Relaxed surfaces of AlCu3Be8 (R3m)

Miller indices refer to the conventional cell with roughly a = 4.2 Å, c = 20.9 Å. A slab's termination, or an adsorbate's site, needn't be the most stable one. Unless it was free, the lattice is the bulk crystal's, which may come from another functional.

A (0001) slab with Cl added as an adsorbate (6 Al, 48 Be, 1 Cl and 18 Cu atoms), relaxed in r2SCAN with the first 36 atoms held:
73
Lattice="0 7.3888 0 -6.3989 3.6944 0 0 0 26.709" pbc="T T F"
Cu -2.133 1.231 6.055
Cu -4.266 4.926 6.055
Cu 0 4.926 6.055
Be -4.266 2.463 6.201
Be 0 2.463 6.201
Be -2.133 6.157 6.201
Al 0 0 6.488
Al -2.133 3.694 6.488
Al -4.266 7.389 6.488
Be -3.214 1.856 8.027
Be -1.052 1.856 8.027
Be -4.266 3.678 8.027
Be 0 3.678 8.027
Be -5.347 5.55 8.027
Be -3.185 5.55 8.027
Be -1.081 5.55 8.027
Be -2.133 7.372 8.027
Be -5.318 9.244 8.027
Cu 0 0 9.278
Cu -2.133 3.694 9.278
Cu -4.266 7.389 9.278
Be -2.133 1.231 9.724
Be -4.266 4.926 9.724
Be 0 4.926 9.724
Cu -4.266 2.463 10.164
Cu 0 2.463 10.164
Cu -2.133 6.157 10.164
Be -1.06 0.612 11.433
Be -2.133 2.471 11.433
Be -5.339 4.306 11.433
Be -3.193 4.306 11.433
Be -1.073 4.306 11.433
Be -4.266 6.165 11.433
Be 0 6.165 11.433
Be -5.326 8.001 11.433
Be -3.206 8.001 11.433
Cu -4.266 2.463 12.78
Cu 0 2.463 12.78
Cu -2.133 6.157 12.806
Be -2.133 3.7 13.214
Be -4.261 7.386 13.214
Be -0.005 7.386 13.214
Al -2.133 1.235 13.643
Al -4.269 4.924 13.643
Al -6.396 8.618 13.643
Be -0.009 1.224 14.997
Be -3.197 3.091 14.997
Be -1.069 3.091 14.997
Be -2.133 4.923 15.022
Be -5.321 6.769 14.997
Be -3.202 6.774 15.022
Be -1.064 6.774 15.022
Be -4.257 8.612 14.997
Be -5.344 10.463 14.997
Cu -2.133 1.257 16.206
Cu -4.288 4.913 16.206
Cu -6.377 8.607 16.206
Be -4.266 2.463 16.694
Be 0 2.463 16.694
Be -2.133 6.157 16.782
Cu -2.133 3.725 17.195
Cu -4.239 7.373 17.195
Cu -0.027 7.373 17.195
Be -3.159 1.887 18.365
Be -1.107 1.887 18.365
Be -4.32 3.71 18.365
Be -5.346 5.487 18.365
Be -6.345 7.404 18.365
Be -5.318 9.181 18.365
Be -3.256 5.509 18.51
Be -1.009 5.509 18.51
Be -2.133 7.455 18.51
Cl -2.133 6.157 20.179

A (0001) slab with Cl added as an adsorbate (6 Al, 48 Be, 1 Cl and 18 Cu atoms), relaxed in r2SCAN with the first 36 atoms held:
73
Lattice="0 7.3888 0 -6.3989 3.6944 0 0 0 26.709" pbc="T T F"
Cu -2.133 1.231 6.055
Cu -4.266 4.926 6.055
Cu 0 4.926 6.055
Be -4.266 2.463 6.201
Be 0 2.463 6.201
Be -2.133 6.157 6.201
Al 0 0 6.488
Al -2.133 3.694 6.488
Al -4.266 7.389 6.488
Be -3.214 1.856 8.027
Be -1.052 1.856 8.027
Be -4.266 3.678 8.027
Be 0 3.678 8.027
Be -5.347 5.55 8.027
Be -3.185 5.55 8.027
Be -1.081 5.55 8.027
Be -2.133 7.372 8.027
Be -5.318 9.244 8.027
Cu 0 0 9.278
Cu -2.133 3.694 9.278
Cu -4.266 7.389 9.278
Be -2.133 1.231 9.724
Be -4.266 4.926 9.724
Be 0 4.926 9.724
Cu -4.266 2.463 10.164
Cu 0 2.463 10.164
Cu -2.133 6.157 10.164
Be -1.06 0.612 11.433
Be -2.133 2.471 11.433
Be -5.339 4.306 11.433
Be -3.193 4.306 11.433
Be -1.073 4.306 11.433
Be -4.266 6.165 11.433
Be 0 6.165 11.433
Be -5.326 8.001 11.433
Be -3.206 8.001 11.433
Cu -4.265 2.462 12.79
Cu -0.001 2.462 12.79
Cu -2.133 6.159 12.79
Be -0.004 0.002 13.209
Be -2.133 3.69 13.209
Be -4.262 7.391 13.209
Al -2.133 1.231 13.648
Al -4.266 4.926 13.644
Al 0 4.926 13.644
Be -0.003 1.225 14.997
Be -5.342 3.084 14.994
Be -3.192 3.079 14.997
Be -1.074 3.079 14.997
Be -2.133 4.915 14.994
Be -5.323 6.779 14.994
Be -3.204 6.779 14.997
Be -1.062 6.779 14.997
Be -4.263 8.614 14.997
Cu -4.266 4.926 16.2
Cu 0 4.926 16.2
Cu -2.133 1.231 16.303
Be -4.278 2.47 16.707
Be -2.133 6.144 16.707
Be -6.387 6.164 16.707
Cu -0.013 0.007 17.169
Cu -2.133 3.68 17.169
Cu -4.253 7.396 17.169
Be -3.243 1.872 18.39
Be -1.023 1.872 18.39
Be -4.334 3.746 18.359
Be -3.21 5.457 18.359
Be -1.056 5.457 18.359
Be -5.253 5.575 18.359
Be -2.133 7.339 18.39
Be -6.331 7.441 18.359
Be -5.411 9.269 18.359
Cl -2.133 1.231 20.022

A (0001) slab with OH added as an adsorbate (6 Al, 48 Be, 18 Cu, 1 H and 1 O atoms), relaxed in r2SCAN with the first 36 atoms held:
74
Lattice="0 7.3888 0 -6.3989 3.6944 0 0 0 26.709" pbc="T T F"
Cu -2.133 1.231 6.055
Cu -4.266 4.926 6.055
Cu 0 4.926 6.055
Be -4.266 2.463 6.201
Be 0 2.463 6.201
Be -2.133 6.157 6.201
Al 0 0 6.488
Al -2.133 3.694 6.488
Al -4.266 7.389 6.488
Be -3.214 1.856 8.027
Be -1.052 1.856 8.027
Be -4.266 3.678 8.027
Be 0 3.678 8.027
Be -5.347 5.55 8.027
Be -3.185 5.55 8.027
Be -1.081 5.55 8.027
Be -2.133 7.372 8.027
Be -5.318 9.244 8.027
Cu 0 0 9.278
Cu -2.133 3.694 9.278
Cu -4.266 7.389 9.278
Be -2.133 1.231 9.724
Be -4.266 4.926 9.724
Be 0 4.926 9.724
Cu -4.266 2.463 10.164
Cu 0 2.463 10.164
Cu -2.133 6.157 10.164
Be -1.06 0.612 11.433
Be -2.133 2.471 11.433
Be -5.339 4.306 11.433
Be -3.193 4.306 11.433
Be -1.073 4.306 11.433
Be -4.266 6.165 11.433
Be 0 6.165 11.433
Be -5.326 8.001 11.433
Be -3.206 8.001 11.433
Cu -4.266 2.463 12.798
Cu 0 2.462 12.797
Cu -2.133 6.158 12.798
Be -2.13 3.698 13.204
Be -4.27 7.389 13.204
Be -6.397 11.079 13.204
Al -2.133 1.231 13.639
Al -4.266 4.926 13.649
Al 0 4.926 13.653
Be -0.003 1.234 14.991
Be -5.342 3.09 14.999
Be -3.2 3.075 14.99
Be -1.07 3.084 14.998
Be -2.138 4.912 15
Be -5.317 6.776 15
Be -3.195 6.775 14.991
Be -1.06 6.773 14.998
Be -4.269 8.615 14.996
Cu -2.132 1.231 16.197
Cu -4.266 4.926 16.25
Cu -0.001 4.926 16.262
Be -2.125 6.115 16.761
Be -6.369 6.188 16.761
Be -4.306 9.863 16.757
Cu -0.03 0.059 17.039
Cu -2.17 3.637 17.038
Cu -4.198 7.389 17.037
Be -1.004 1.663 18.413
Be -3.072 1.992 18.41
Be -2.323 7.427 18.413
Be -4.748 3.572 18.54
Be -0.488 3.792 18.536
Be -0.74 5.921 18.538
Be -5.193 6.031 18.544
Be -5.171 8.77 18.532
Be -2.834 5.176 18.554
O -4.262 4.928 19.415
H -4.27 4.923 20.379

A (0001) slab with OH added as an adsorbate (6 Al, 48 Be, 18 Cu, 1 H and 1 O atoms), relaxed in r2SCAN with the first 36 atoms held:
74
Lattice="0 7.3888 0 -6.3989 3.6944 0 0 0 26.709" pbc="T T F"
Cu -2.133 1.231 6.055
Cu -4.266 4.926 6.055
Cu 0 4.926 6.055
Be -4.266 2.463 6.201
Be 0 2.463 6.201
Be -2.133 6.157 6.201
Al 0 0 6.488
Al -2.133 3.694 6.488
Al -4.266 7.389 6.488
Be -3.214 1.856 8.027
Be -1.052 1.856 8.027
Be -4.266 3.678 8.027
Be 0 3.678 8.027
Be -5.347 5.55 8.027
Be -3.185 5.55 8.027
Be -1.081 5.55 8.027
Be -2.133 7.372 8.027
Be -5.318 9.244 8.027
Cu 0 0 9.278
Cu -2.133 3.694 9.278
Cu -4.266 7.389 9.278
Be -2.133 1.231 9.724
Be -4.266 4.926 9.724
Be 0 4.926 9.724
Cu -4.266 2.463 10.164
Cu 0 2.463 10.164
Cu -2.133 6.157 10.164
Be -1.06 0.612 11.433
Be -2.133 2.471 11.433
Be -5.339 4.306 11.433
Be -3.193 4.306 11.433
Be -1.073 4.306 11.433
Be -4.266 6.165 11.433
Be 0 6.165 11.433
Be -5.326 8.001 11.433
Be -3.206 8.001 11.433
Cu -4.267 2.463 12.796
Cu -0.001 2.463 12.783
Cu -2.134 6.157 12.782
Be -6.397 3.693 13.214
Be -2.137 3.693 13.214
Be -4.267 7.393 13.214
Al -2.131 1.23 13.642
Al -4.267 4.93 13.642
Al -0.004 4.924 13.642
Be -3.199 3.081 15.01
Be -1.08 3.076 15.003
Be -6.393 4.918 15.003
Be -2.144 4.918 15.003
Be -5.332 6.785 15.003
Be -3.205 6.785 15.003
Be -1.058 6.77 15.002
Be -4.268 8.618 15.01
Be -5.338 10.47 15.011
Cu -2.116 1.221 16.218
Cu -4.269 4.949 16.218
Cu -0.022 4.915 16.218
Be -0.002 2.463 16.712
Be -2.135 6.158 16.712
Be -4.268 9.852 16.741
Cu -2.159 3.682 17.183
Cu -4.268 7.416 17.183
Cu -6.379 11.07 17.183
Be -1.052 1.79 18.398
Be -0.064 3.708 18.4
Be -1.09 5.485 18.401
Be -5.296 5.59 18.403
Be -3.244 5.587 18.398
Be -2.079 7.402 18.399
Be -4.272 3.762 18.522
Be -5.394 9.204 18.522
Be -3.147 9.204 18.523
O -4.271 9.853 19.567
H -4.271 9.854 20.529

A (0001) slab (6 Al, 48 Be and 18 Cu atoms), relaxed in r2SCAN with the first 36 atoms held:
72
Lattice="0 7.3888 0 -6.3989 3.6944 0 0 0 26.709" pbc="T T F"
Cu -2.133 1.231 6.055
Cu -4.266 4.926 6.055
Cu 0 4.926 6.055
Be -4.266 2.463 6.201
Be 0 2.463 6.201
Be -2.133 6.157 6.201
Al 0 0 6.488
Al -2.133 3.694 6.488
Al -4.266 7.389 6.488
Be -3.214 1.856 8.027
Be -1.052 1.856 8.027
Be -4.266 3.678 8.027
Be 0 3.678 8.027
Be -5.347 5.55 8.027
Be -3.185 5.55 8.027
Be -1.081 5.55 8.027
Be -2.133 7.372 8.027
Be -5.318 9.244 8.027
Cu 0 0 9.278
Cu -2.133 3.694 9.278
Cu -4.266 7.389 9.278
Be -2.133 1.231 9.724
Be -4.266 4.926 9.724
Be 0 4.926 9.724
Cu -4.266 2.463 10.164
Cu 0 2.463 10.164
Cu -2.133 6.157 10.164
Be -1.06 0.612 11.433
Be -2.133 2.471 11.433
Be -5.339 4.306 11.433
Be -3.193 4.306 11.433
Be -1.073 4.306 11.433
Be -4.266 6.165 11.433
Be 0 6.165 11.433
Be -5.326 8.001 11.433
Be -3.206 8.001 11.433
Cu -4.266 2.463 12.792
Cu 0 2.463 12.792
Cu -2.133 6.157 12.792
Be -0.001 0 13.208
Be -2.134 3.694 13.208
Be -4.267 7.389 13.208
Al -2.134 1.231 13.647
Al -4.267 4.926 13.647
Al -0.001 4.926 13.647
Be -0.002 1.225 14.998
Be -5.339 3.083 14.998
Be -3.194 3.081 14.998
Be -1.073 3.083 14.998
Be -2.135 4.92 14.998
Be -5.328 6.775 14.998
Be -3.206 6.778 14.998
Be -1.062 6.775 14.998
Be -4.268 8.614 14.998
Cu -4.267 4.926 16.209
Cu -0.001 4.926 16.209
Cu -2.135 8.62 16.209
Be -0.002 2.463 16.725
Be -2.136 6.157 16.725
Be -4.268 9.852 16.725
Cu -0.001 0 17.16
Cu -2.135 3.695 17.16
Cu -4.268 7.388 17.16
Be -1.078 1.789 18.397
Be -3.146 1.869 18.396
Be -4.313 3.732 18.396
Be -0.047 3.732 18.397
Be -3.211 5.484 18.397
Be -5.279 5.562 18.396
Be -1.013 5.562 18.395
Be -2.181 7.426 18.396
Be -5.344 9.178 18.397
